Relaxed crystal structures

In2W2O5 (Immm), relaxed in r2SCAN:
{"group": "Immm", "cell": {"a": 3.256, "b": 3.803, "c": 20.921}, "sites": [["In", "4i", 0, 0, 0.3074], ["W", "4i", 0, 0, 0.0609], ["O", "2b", 0, 0.5, 0.5], ["O", "4j", 0.5, 0, 0.1217], ["O", "4j", 0.5, 0, 0.434]]}

In2W2O5 (P21/c), relaxed in r2SCAN:
{"group": "P2_1/c", "cell": {"a": 19.683, "b": 4.975, "c": 5.67, "beta": 106.44}, "sites": [["W", "4e", 0.0681, 0.0092, 0.9151], ["W", "4e", 0.1847, 0.9882, 0.8251], ["O", "4e", 0.0282, 0.3018, 0.6762], ["O", "4e", 0.0965, 0.7793, 0.6663], ["O", "4e", 0.1552, 0.2229, 0.0748], ["O", "4e", 0.2224, 0.7107, 0.0746], ["O", "4e", 0.2808, 0.1521, 0.9163], ["In", "4e", 0.3227, 1.0125, 0.6286], ["In", "4e", 0.5351, 0.3806, 0.7886]]}

In2W2O5 (P21/c), relaxed in r2SCAN:
{"group": "P2_1/c", "cell": {"a": 38.361, "b": 4.897, "c": 5.675, "beta": 98.46}, "sites": [["In", "2a", 0, 0, 0], ["In", "4e", 0.3258, 0.0076, 0.9717], ["In", "4e", 0.3999, 0.9324, 1.018], ["In", "4e", 0.4435, 0.4423, 1.0502], ["In", "2b", 0.5, 0, 0], ["W", "4e", 0.0697, 0.0113, 0.7497], ["W", "4e", 0.129, 0.9908, 0.6066], ["W", "4e", 0.1974, 0.0088, 0.3729], ["W", "4e", 0.2561, 0.9884, 0.2293], ["O", "4e", 0.0239, 0.8293, 0.7124], ["O", "4e", 0.0521, 0.2864, 0.5177], ["O", "4e", 0.0862, 0.7738, 0.4917], ["O", "4e", 0.1144, 0.2231, 0.8659], ["O", "4e", 0.1495, 0.7014, 0.8291], ["O", "4e", 0.1768, 0.2989, 0.1495], ["O", "4e", 0.2119, 0.7758, 0.1134], ["O", "4e", 0.2404, 0.227, 0.4883], ["O", "4e", 0.2747, 0.7142, 0.4636], ["O", "4e", 0.3031, 0.1607, 0.2706]]}

In2W2O5 (P21/c), relaxed in r2SCAN:
{"group": "P2_1/c", "cell": {"a": 38.484, "b": 4.973, "c": 5.651, "beta": 97.91}, "sites": [["In", "4e", 0.0365, 0.9911, 0.9986], ["In", "4e", 0.3563, 0.0125, 0.9187], ["In", "4e", 0.4275, 0.8902, 0.9238], ["In", "4e", 0.4655, 0.39, 0.9606], ["W", "4e", 0.1044, 0.0105, 0.7274], ["W", "4e", 0.162, 0.9915, 0.5761], ["W", "4e", 0.2296, 0.0088, 0.3363], ["W", "4e", 0.2875, 0.9879, 0.1856], ["O", "4e", 0.0558, 0.851, 0.6851], ["O", "4e", 0.0857, 0.2874, 0.4963], ["O", "4e", 0.1188, 0.7769, 0.4614], ["O", "4e", 0.1479, 0.2197, 0.8405], ["O", "4e", 0.1817, 0.6978, 0.7946], ["O", "4e", 0.2096, 0.3024, 0.1184], ["O", "4e", 0.2436, 0.7798, 1.0719], ["O", "4e", 0.2726, 0.2223, 0.4506], ["O", "4e", 0.3059, 0.7096, 0.4145], ["O", "4e", 0.3348, 0.1528, 0.2269]]}

In2W2O5 (C2/m), relaxed in r2SCAN:
{"group": "C2/m", "cell": {"a": 39.084, "b": 8.591, "c": 4.793, "beta": 97.51}, "sites": [["W", "4i", 0.3437, 0.5, 0.1354], ["W", "8j", 0.2833, 0.3535, 0.044], ["W", "4i", 0.2829, 0, 0.557], ["W", "8j", 0.34, 0.15, 0.6114], ["O", "4i", 0.2606, 0.5, 0.7569], ["O", "8j", 0.261, 0.1642, 0.7909], ["O", "4i", 0.3022, 0.5, 0.3603], ["O", "8j", 0.2988, 0.178, 0.3304], ["O", "4i", 0.3221, 0, 0.8849], ["O", "8j", 0.3253, 0.325, 0.8631], ["O", "4i", 0.3635, 0, 0.3864], ["O", "8j", 0.3629, 0.3334, 0.3997], ["O", "4i", 0.3898, 0.5, 0.9629], ["O", "8j", 0.3831, 0.1597, 0.8719], ["In", "4i", 0.406, 0, 0.1612], ["In", "8j", 0.4099, 0.3305, 0.6991], ["In", "4i", 0.4785, 0, 0.2317], ["In", "8j", 0.4813, 0.3187, 0.7277]]}

In2W2O5 (P21), relaxed in r2SCAN:
{"group": "P2_1", "cell": {"a": 5.644, "b": 5.002, "c": 19.7, "beta": 103.08}, "sites": [["W", "2a", 0.1432, 0.507, 0.0662], ["W", "2a", 0.696, 0.492, 0.0586], ["W", "2a", 0.9836, 0.9951, 0.19], ["W", "2a", 0.5368, 0.0063, 0.185], ["O", "2a", 0.8827, 0.7258, 0.0055], ["O", "2a", 0.958, 0.2716, 0.1181], ["O", "2a", 0.7225, 0.7691, 0.1319], ["O", "2a", 0.7991, 0.236, 0.2402], ["O", "2a", 0.5726, 0.7684, 0.2649], ["O", "2a", 0.3761, 0.6993, 0.0132], ["O", "2a", 0.4623, 0.296, 0.1114], ["O", "2a", 0.2167, 0.7978, 0.1376], ["O", "2a", 0.3, 0.1915, 0.2347], ["O", "2a", 0.0728, 0.767, 0.2704], ["In", "2a", 0.856, 0.524, 0.3191], ["In", "2a", 0.3821, 0.971, 0.3312], ["In", "2a", 0.9718, 0.4092, 0.4636], ["In", "2a", 0.475, 0.1366, 0.4682]]}

In2W2O5 (Pbca), relaxed in r2SCAN:
{"group": "Pbca", "cell": {"a": 37.757, "b": 4.969, "c": 5.677}, "sites": [["W", "8c", 0.0341, 0.0091, 0.8483], ["W", "8c", 0.0924, 0.9881, 0.6441], ["O", "8c", 0.014, 0.3014, 0.6482], ["O", "8c", 0.0483, 0.7787, 0.5722], ["O", "8c", 0.0776, 0.2235, 0.922], ["O", "8c", 0.1112, 0.7112, 0.8572], ["O", "8c", 0.1404, 0.1527, 0.6405], ["In", "8c", 0.1614, 0.0122, 0.3125], ["In", "8c", 0.2325, 0.8835, 0.2479]]}

In2W2O5 (P-1), relaxed in r2SCAN:
{"group": "P-1", "cell": {"a": 6.877, "b": 5.561, "c": 15.374, "alpha": 99.5, "beta": 90.04, "gamma": 90.48}, "sites": [["W", "2i", 0.7601, 0.0326, 0.1127], ["W", "2i", 0.7512, 0.5869, 0.1178], ["W", "2i", 0.2566, 0.3295, 0.1164], ["W", "2i", 0.2575, 0.7844, 0.1129], ["O", "2i", 0.7279, 0.3381, 0.2003], ["O", "2i", 0.7268, 0.8681, 0.2168], ["O", "2i", 0.7692, 0.2677, 0.0223], ["O", "2i", 0.7766, 0.7533, 0.0114], ["O", "2i", 0.4744, 0.5496, 0.096], ["O", "2i", 0.0326, 0.5634, 0.1274], ["O", "2i", 0.4615, 0.045, 0.1008], ["O", "2i", 0.0509, 0.049, 0.1168], ["O", "2i", 0.2937, 0.3637, 0.2383], ["O", "2i", 0.2982, 0.8653, 0.2344], ["In", "2i", 0.5309, 0.1582, 0.2956], ["In", "2i", 0.15, 0.6644, 0.3267], ["In", "2i", 0.5831, 0.2432, 0.4832], ["In", "2i", 0.0956, 0.2558, 0.5121]]}

In5W8O20 (P21/c), relaxed in r2SCAN:
{"group": "P2_1/c", "cell": {"a": 31.378, "b": 4.926, "c": 5.676, "beta": 93.38}, "sites": [["In", "2a", 0, 0, 0], ["In", "4e", 0.3925, 0.0109, 0.7696], ["In", "4e", 0.4784, 0.8826, 0.7408], ["W", "4e", 0.0842, 0.0113, 0.7069], ["W", "4e", 0.1559, 0.9906, 0.5271], ["W", "4e", 0.2384, 0.009, 0.2515], ["W", "4e", 0.3089, 0.9885, 0.0717], ["O", "4e", 0.0287, 0.8307, 0.697], ["O", "4e", 0.063, 0.2866, 0.486], ["O", "4e", 0.1039, 0.775, 0.4378], ["O", "4e", 0.1383, 0.2219, 0.7959], ["O", "4e", 0.1805, 0.7008, 0.7365], ["O", "4e", 0.2138, 0.3002, 0.0413], ["O", "4e", 0.2558, 0.777, 0.9823], ["O", "4e", 0.2908, 0.2251, 0.3425], ["O", "4e", 0.332, 0.7125, 0.2939], ["O", "4e", 0.3668, 0.1551, 0.0867]]}

In2W2O5 (P21/c), relaxed in r2SCAN+rVV10:
{"group": "P2_1/c", "cell": {"a": 19.629, "b": 4.968, "c": 5.647, "beta": 106.82}, "sites": [["W", "4e", 0.0683, 0.0091, 0.9165], ["W", "4e", 0.1853, 0.9885, 0.8288], ["O", "4e", 0.0284, 0.3033, 0.6781], ["O", "4e", 0.0966, 0.7806, 0.6668], ["O", "4e", 0.1559, 0.2217, 0.0793], ["O", "4e", 0.2229, 0.7093, 0.0781], ["O", "4e", 0.282, 0.1504, 0.9231], ["In", "4e", 0.3235, 0.0114, 0.6335], ["In", "4e", 0.5346, 0.3814, 0.7891]]}

In2W2O5 (P21/c), relaxed in r2SCAN+rVV10:
{"group": "P2_1/c", "cell": {"a": 38.186, "b": 4.886, "c": 5.657, "beta": 98.71}, "sites": [["In", "2a", 0, 0, 0], ["In", "4e", 0.3269, 0.0059, 0.9777], ["In", "4e", 0.4007, 0.9323, 0.0135], ["In", "4e", 0.4441, 0.4422, 0.046], ["In", "2b", 0.5, 0, 0], ["W", "4e", 0.0699, 0.0111, 0.7501], ["W", "4e", 0.1294, 0.9909, 0.6086], ["W", "4e", 0.198, 0.0088, 0.3766], ["W", "4e", 0.257, 0.9887, 0.2346], ["O", "4e", 0.0238, 0.8296, 0.7114], ["O", "4e", 0.0522, 0.2871, 0.518], ["O", "4e", 0.0863, 0.774, 0.492], ["O", "4e", 0.1148, 0.2227, 0.8681], ["O", "4e", 0.15, 0.7007, 0.8311], ["O", "4e", 0.1774, 0.2995, 0.1531], ["O", "4e", 0.2126, 0.7762, 0.117], ["O", "4e", 0.2412, 0.2268, 0.4937], ["O", "4e", 0.2757, 0.7137, 0.4691], ["O", "4e", 0.3042, 0.1602, 0.2774]]}
